Relaxed structures: Sr2Ag2ZrS5

One point defect at a time was put into Sr2Ag2ZrS5: Sr vacancy; Zr-on-Sr antisite; Ag vacancy. The perfect cell has 30 atoms. Its lattice was held, and the atoms relaxed.

Sr2Ag2ZrS5 (C2/m), relaxed in r2SCAN (our DFT code):
{"group": "C2/m", "cell": {"a": 13.021, "b": 3.895, "c": 10.285, "beta": 120.17}, "sites": [["Ag", "4i", 0.1506, 0.5, 0.416], ["S", "2d", 0, 0.5, 0.5], ["S", "4i", 0.1067, 0.5, 0.943], ["S", "4i", 0.1716, 0, 0.2697], ["Sr", "4i", 0.1546, 0, 0.7418], ["Zr", "2a", 0, 0, 0]]}

Sr2Ag2ZrS5 (C2/m), relaxed in mBEEF (VASP):
{"group": "C2/m", "cell": {"a": 13.116, "b": 3.912, "c": 10.331, "beta": 120.03}, "sites": [["Ag", "4i", 0.1454, 0.5, 0.4093], ["S", "2d", 0, 0.5, 0.5], ["S", "4i", 0.1058, 0.5, 0.944], ["S", "4i", 0.1704, 0, 0.2684], ["Sr", "4i", 0.1556, 0, 0.7411], ["Zr", "2a", 0, 0, 0]]}

Sr2Ag2ZrS5 (C2/m), relaxed in rev-vdW-DF2 (CP2K):
{"group": "C2/m", "cell": {"a": 12.899, "b": 3.9, "c": 10.354, "beta": 119.96}, "sites": [["Ag", "4i", 0.1523, 0.5, 0.4154], ["S", "2d", 0, 0.5, 0.5], ["S", "4i", 0.1091, 0.5, 0.9446], ["S", "4i", 0.1712, 0, 0.2676], ["Sr", "4i", 0.1527, 0, 0.7418], ["Zr", "2a", 0, 0, 0]]}

A neutral Sr vacancy in Sr2Ag2ZrS5 (C2/m), 30-atom cell, relaxed in r2SCAN (our DFT code):
29
Lattice="-6.5104 -5.8431 0.0017 -6.5104 5.8431 0.0017 5.1667 0 -8.893" pbc="T T T"
Zr -1.266 -1.948 -8.852
Zr 5.101 -0.011 -8.89
Zr -1.409 1.959 -8.889
S -3.083 -3.927 -8.458
S -3.083 0.031 -8.458
S -3.06 3.895 -8.539
Sr -4.757 -1.948 -6.699
Sr 1.757 -0.032 -6.687
Sr -4.753 1.98 -6.685
S -0.626 -1.948 -6.467
S -7.156 0.051 -6.489
S -0.645 1.897 -6.491
Ag -1.565 3.895 -5.255
Ag -1.511 -3.791 -4.982
Ag -1.511 -0.105 -4.982
S -3.991 -3.948 -4.638
S -3.991 0.052 -4.638
S -3.953 3.895 -4.499
Ag -6.205 3.895 -3.372
Ag -5.935 -3.383 -3.347
Ag -5.935 -0.512 -3.347
S -0.533 0.263 -2.603
S -7.043 1.684 -2.601
S -7.578 -1.948 -2.32
Sr -9.769 0.177 -2.343
Sr -3.259 1.771 -2.345
S -4.883 -3.882 -0.481
S -4.883 -0.013 -0.481
S -4.859 3.895 -0.54

A neutral Sr vacancy in Sr2Ag2ZrS5 (C2/m), 30-atom cell, relaxed in PBEsol (our DFT code):
29
Lattice="-6.3791 -5.7815 -0.0169 -6.3791 5.7815 -0.0169 5.0371 0 -8.7845" pbc="T T T"
Zr -1.268 -1.927 -8.779
S -3.059 3.854 -8.474
S -3.07 -3.882 -8.4
S -3.07 0.027 -8.4
Sr -4.686 -1.927 -6.641
Sr 1.693 -0.035 -6.616
Sr -4.686 1.962 -6.633
S -0.682 -1.927 -6.395
S -7.081 0.056 -6.423
S -0.702 1.871 -6.406
Ag -1.45 3.854 -5.101
Ag -1.469 -3.751 -4.906
Ag -1.469 -0.104 -4.906
S -3.921 -3.907 -4.627
S -3.921 0.053 -4.627
S -3.87 3.854 -4.496
Ag -6.062 3.854 -3.355
Ag -5.797 -3.335 -3.282
Ag -5.797 -0.519 -3.282
S -0.505 0.262 -2.586
S -6.884 1.665 -2.603
Sr -9.598 0.174 -2.377
Sr -3.219 1.753 -2.36
S -7.472 -1.927 -2.317
S -4.765 -3.843 -0.504
S -4.765 -0.012 -0.504
S -4.742 3.854 -0.546
Zr -0.075 -0.019 -0.006
Zr -6.454 1.946 -0.023

A neutral Sr vacancy in Sr2Ag2ZrS5 (C2/m), 30-atom cell, relaxed in rev-vdW-DF2 (CP2K):
29
Lattice="-6.4493 -5.8498 0.0197 -6.4493 5.8498 0.0197 5.1428 0 -8.9869" pbc="T T T"
Zr -1.219 -1.95 -8.952
S -3.048 3.9 -8.643
S -3.052 -3.932 -8.537
S -3.052 0.032 -8.537
Sr -4.675 -1.95 -6.75
Sr 1.779 -0.034 -6.76
Sr -4.671 1.984 -6.74
S -0.616 -1.95 -6.551
S -0.641 1.895 -6.56
S -7.09 0.055 -6.541
Ag -1.469 3.9 -5.232
Ag -1.438 -3.79 -5.016
Ag -1.438 -0.11 -5.016
S -3.932 -3.961 -4.694
S -3.932 0.061 -4.694
S -3.908 3.9 -4.543
Ag -6.141 3.9 -3.351
Ag -5.857 -3.371 -3.342
Ag -5.857 -0.529 -3.342
S -0.534 0.278 -2.595
S -6.984 1.672 -2.575
Sr -3.252 1.761 -2.361
S -7.559 -1.95 -2.284
Sr -9.701 0.189 -2.342
S -4.818 -3.888 -0.472
S -4.818 -0.012 -0.472
S -4.795 3.9 -0.523
Zr -0.083 -0.018 -0.008
Zr -6.532 1.968 0.011

A neutral Zr-on-Sr antisite in Sr2Ag2ZrS5 (C2/m), 30-atom cell, relaxed in r2SCAN (our DFT code):
30
Lattice="-6.5104 -5.8431 0.0017 -6.5104 5.8431 0.0017 5.1667 0 -8.893" pbc="T T T"
S -3.135 3.895 -8.533
S -3 -3.866 -8.338
S -3 -0.03 -8.338
Sr -4.687 -1.948 -6.637
S -0.39 -1.948 -6.564
Sr 1.904 -0.003 -6.622
Sr -4.606 1.951 -6.62
S -7.003 0.031 -6.492
S -0.493 1.917 -6.494
Ag -1.699 -3.829 -5.327
Ag -1.699 -0.066 -5.327
Ag -1.463 3.895 -5.157
S -3.904 3.895 -4.454
S -3.918 -3.65 -4.123
S -3.918 -0.245 -4.123
Ag -6.349 3.895 -3.8
Ag -6.391 0.266 -3.709
Ag 0.119 1.682 -3.711
S -7.286 -1.948 -2.492
S -1.041 -0.168 -2.333
S -7.551 2.115 -2.331
Sr -9.634 -0.029 -2.229
Sr -3.124 1.976 -2.231
Zr -3.294 -1.948 -1.965
S -4.683 -3.874 -0.668
S -4.683 -0.021 -0.668
S -4.859 3.895 -0.498
Zr -6.384 -1.948 -0.127
Zr -6.44 -5.688 -0.048
Zr -6.44 1.793 -0.048

A neutral Zr-on-Sr antisite in Sr2Ag2ZrS5 (C2/m), 30-atom cell, relaxed in PBEsol (our DFT code):
30
Lattice="-6.3791 -5.7815 -0.0169 -6.3791 5.7815 -0.0169 5.0371 0 -8.7845" pbc="T T T"
S -3.083 3.854 -8.464
S -2.989 -3.818 -8.263
S -2.989 -0.036 -8.263
Sr -4.603 -1.927 -6.565
Sr -4.525 1.937 -6.56
S -0.436 -1.927 -6.477
Sr 1.854 -0.01 -6.543
S -6.903 0.017 -6.423
S -0.524 1.91 -6.406
Ag -1.71 -3.825 -5.301
Ag -1.71 -0.029 -5.301
Ag -1.433 3.854 -5.052
S -3.85 3.854 -4.404
S -3.853 -3.605 -4.067
S -3.853 -0.25 -4.067
Ag -6.301 3.854 -3.861
Ag -6.288 0.294 -3.717
Ag 0.091 1.633 -3.7
S -7.089 -1.927 -2.511
S -1.003 -0.184 -2.313
S -7.383 2.111 -2.33
Sr -9.439 -0.031 -2.237
Sr -3.06 1.958 -2.22
Zr -3.208 -1.927 -1.962
S -4.554 -3.819 -0.663
S -4.554 -0.035 -0.663
S -4.738 3.854 -0.482
Zr -6.29 -5.613 -0.063
Zr -6.276 -1.927 -0.14
Zr -6.29 1.759 -0.063

A neutral Zr-on-Sr antisite in Sr2Ag2ZrS5 (C2/m), 30-atom cell, relaxed in mBEEF (VASP):
30
Lattice="-6.5581 -5.8687 -0.0117 -6.5581 5.8687 -0.0117 5.1863 0 -8.9351" pbc="T T T"
S -3.208 3.912 -8.626
S -3.028 -3.892 -8.415
S -3.028 -0.02 -8.415
Sr -4.746 -1.956 -6.691
Sr 1.863 -0.016 -6.675
Sr -4.695 1.972 -6.687
S -0.443 -1.956 -6.624
S -7.083 0.028 -6.572
S -0.525 1.928 -6.56
Ag -1.72 -3.868 -5.368
Ag -1.72 -0.044 -5.368
Ag -1.488 3.912 -5.218
S -3.939 3.912 -4.519
S -3.939 -3.66 -4.15
S -3.939 -0.253 -4.15
Ag -6.378 0.272 -3.658
Ag -6.315 3.912 -3.729
Ag 0.18 1.684 -3.646
S -7.357 -1.956 -2.513
S -7.598 2.115 -2.358
S -1.04 -0.159 -2.346
Sr -9.696 -0.024 -2.276
Sr -3.138 1.98 -2.264
Zr -3.368 -1.956 -1.962
S -4.743 -3.897 -0.682
S -4.743 -0.015 -0.682
S -4.92 3.912 -0.509
Zr -6.417 -1.956 -0.153
Zr -6.5 -5.71 -0.073
Zr -6.5 1.797 -0.073

A neutral Zr-on-Sr antisite in Sr2Ag2ZrS5 (C2/m), 30-atom cell, relaxed in rev-vdW-DF2 (CP2K):
30
Lattice="-6.4493 -5.8498 0.0197 -6.4493 5.8498 0.0197 5.1428 0 -8.9869" pbc="T T T"
S -3.084 3.9 -8.601
S -2.974 -3.861 -8.427
S -2.974 -0.038 -8.427
Sr -4.616 -1.95 -6.697
S -0.353 -1.95 -6.656
Sr 1.939 -0.004 -6.693
Sr -4.51 1.954 -6.673
S -0.478 1.917 -6.568
S -6.927 0.033 -6.548
Ag -1.669 -3.819 -5.385
Ag -1.669 -0.081 -5.385
Ag -1.362 3.9 -5.158
S -3.842 3.9 -4.486
S -3.887 -3.645 -4.144
S -3.887 -0.254 -4.144
Ag -6.288 3.9 -3.816
Ag -6.334 0.343 -3.699
Ag 0.115 1.607 -3.719
S -7.175 -1.95 -2.5
S -1.063 -0.204 -2.314
S -7.512 2.154 -2.294
Sr -9.55 -0.032 -2.229
Sr -3.101 1.982 -2.249
Zr -3.284 -1.95 -1.976
S -4.621 -3.879 -0.655
S -4.621 -0.02 -0.655
S -4.796 3.9 -0.483
Zr -6.344 -1.95 -0.116
Zr -6.369 -5.688 -0.028
Zr -6.369 1.788 -0.028

A neutral Ag vacancy in Sr2Ag2ZrS5 (C2/m), 30-atom cell, relaxed in r2SCAN (our DFT code):
29
Lattice="-6.5104 -5.8431 0.0017 -6.5104 5.8431 0.0017 5.1667 0 -8.893" pbc="T T T"
Zr -7.845 0 -8.844
S -3.039 -3.896 -8.384
S -3.049 0 -8.417
S -3.039 3.896 -8.384
Sr -4.693 -1.932 -6.565
Sr 1.802 0 -6.619
Sr -4.693 1.932 -6.565
S -0.548 -1.959 -6.492
S -0.548 1.959 -6.492
S -7.091 0 -6.419
Ag -1.659 0 -5.369
Ag -1.444 -3.882 -5.098
Ag -1.444 3.882 -5.098
S -3.915 -3.911 -4.453
S -3.915 3.911 -4.453
S -3.92 0 -4.449
Ag -6.268 -3.946 -3.625
Ag -6.268 3.946 -3.625
S -7.303 -1.933 -2.457
S -7.303 1.933 -2.457
S -0.828 0 -2.377
Sr -3.172 -1.933 -2.303
Sr -9.615 0 -2.3
Sr -3.172 1.933 -2.303
S -4.824 -3.903 -0.483
S -4.843 0 -0.486
S -4.824 3.903 -0.483
Zr -6.551 -1.951 -0.088
Zr -6.551 1.951 -0.088

A neutral Ag vacancy in Sr2Ag2ZrS5 (C2/m), 30-atom cell, relaxed in PBEsol (our DFT code):
29
Lattice="-6.3791 -5.7815 -0.0169 -6.3791 5.7815 -0.0169 5.0371 0 -8.7845" pbc="T T T"
Zr -7.703 0 -8.766
S -3.023 -3.856 -8.318
S -3.035 0 -8.346
S -3.023 3.856 -8.318
Sr -4.607 -1.913 -6.503
Sr 1.737 0 -6.534
Sr -4.607 1.913 -6.503
S -0.588 -1.949 -6.411
S -6.985 0 -6.352
S -0.588 1.949 -6.411
Ag -1.633 0 -5.279
Ag -1.404 -3.861 -5.002
Ag -1.404 3.861 -5.002
S -3.848 -3.872 -4.419
S -3.885 0 -4.4
S -3.848 3.872 -4.419
Ag -6.191 -3.927 -3.663
Ag -6.191 3.927 -3.663
S -7.117 -1.902 -2.482
S -7.117 1.902 -2.482
S -0.804 0 -2.362
Sr -3.114 -1.918 -2.298
Sr -9.432 0 -2.311
Sr -3.114 1.918 -2.298
S -4.702 -3.861 -0.481
S -4.722 0 -0.48
S -4.702 3.861 -0.481
Zr -6.42 -1.931 -0.108
Zr -6.42 1.931 -0.108

A neutral Ag vacancy in Sr2Ag2ZrS5 (C2/m), 30-atom cell, relaxed in mBEEF (VASP):
29
Lattice="-6.5581 -5.8687 -0.0117 -6.5581 5.8687 -0.0117 5.1863 0 -8.9351" pbc="T T T"
Zr -7.927 0 -8.915
S -3.075 0 -8.484
S -3.063 -3.919 -8.441
S -3.063 3.919 -8.441
Sr 1.787 0 -6.651
Sr -4.757 -1.938 -6.598
Sr -4.757 1.938 -6.598
S -0.567 -1.953 -6.544
S -7.163 0 -6.477
S -0.567 1.953 -6.544
Ag -1.717 0 -5.494
Ag -1.529 -3.864 -5.238
Ag -1.529 3.864 -5.238
S -3.954 -3.927 -4.48
S -3.918 0 -4.488
S -3.954 3.927 -4.48
Ag -6.263 -3.899 -3.557
Ag -6.263 3.899 -3.557
S -7.386 -1.949 -2.454
S -7.386 1.949 -2.454
S -0.785 0 -2.387
Sr -3.165 -1.932 -2.322
Sr -9.682 0 -2.33
Sr -3.165 1.932 -2.322
S -4.877 -3.914 -0.473
S -4.904 0 -0.508
S -4.877 3.914 -0.473
Zr -6.6 -1.96 -0.109
Zr -6.6 1.96 -0.109

A neutral Ag vacancy in Sr2Ag2ZrS5 (C2/m), 30-atom cell, relaxed in rev-vdW-DF2 (CP2K):
29
Lattice="-6.4493 -5.8498 0.0197 -6.4493 5.8498 0.0197 5.1428 0 -8.9869" pbc="T T T"
Zr -7.723 0 -8.887
S -3.007 -3.891 -8.471
S -3.023 0 -8.503
S -3.007 3.891 -8.471
Sr 1.829 0 -6.685
S -0.527 -1.964 -6.581
Sr -4.607 -1.938 -6.618
Sr -4.607 1.938 -6.618
S -0.527 1.964 -6.581
S -7.029 0 -6.457
Ag -1.628 0 -5.388
Ag -1.359 -3.878 -5.097
Ag -1.359 3.878 -5.097
S -3.865 -3.915 -4.488
S -3.921 0 -4.474
S -3.865 3.915 -4.488
Ag -6.232 -4.029 -3.646
Ag -6.232 4.029 -3.646
S -7.173 -1.916 -2.472
S -7.173 1.916 -2.472
Sr -3.186 -1.945 -2.32
Sr -9.517 0 -2.308
S -0.889 0 -2.34
Sr -3.186 1.945 -2.32
S -4.753 -3.919 -0.468
S -4.771 0 -0.451
S -4.753 3.919 -0.468
Zr -6.498 -1.954 -0.073
Zr -6.498 1.954 -0.073
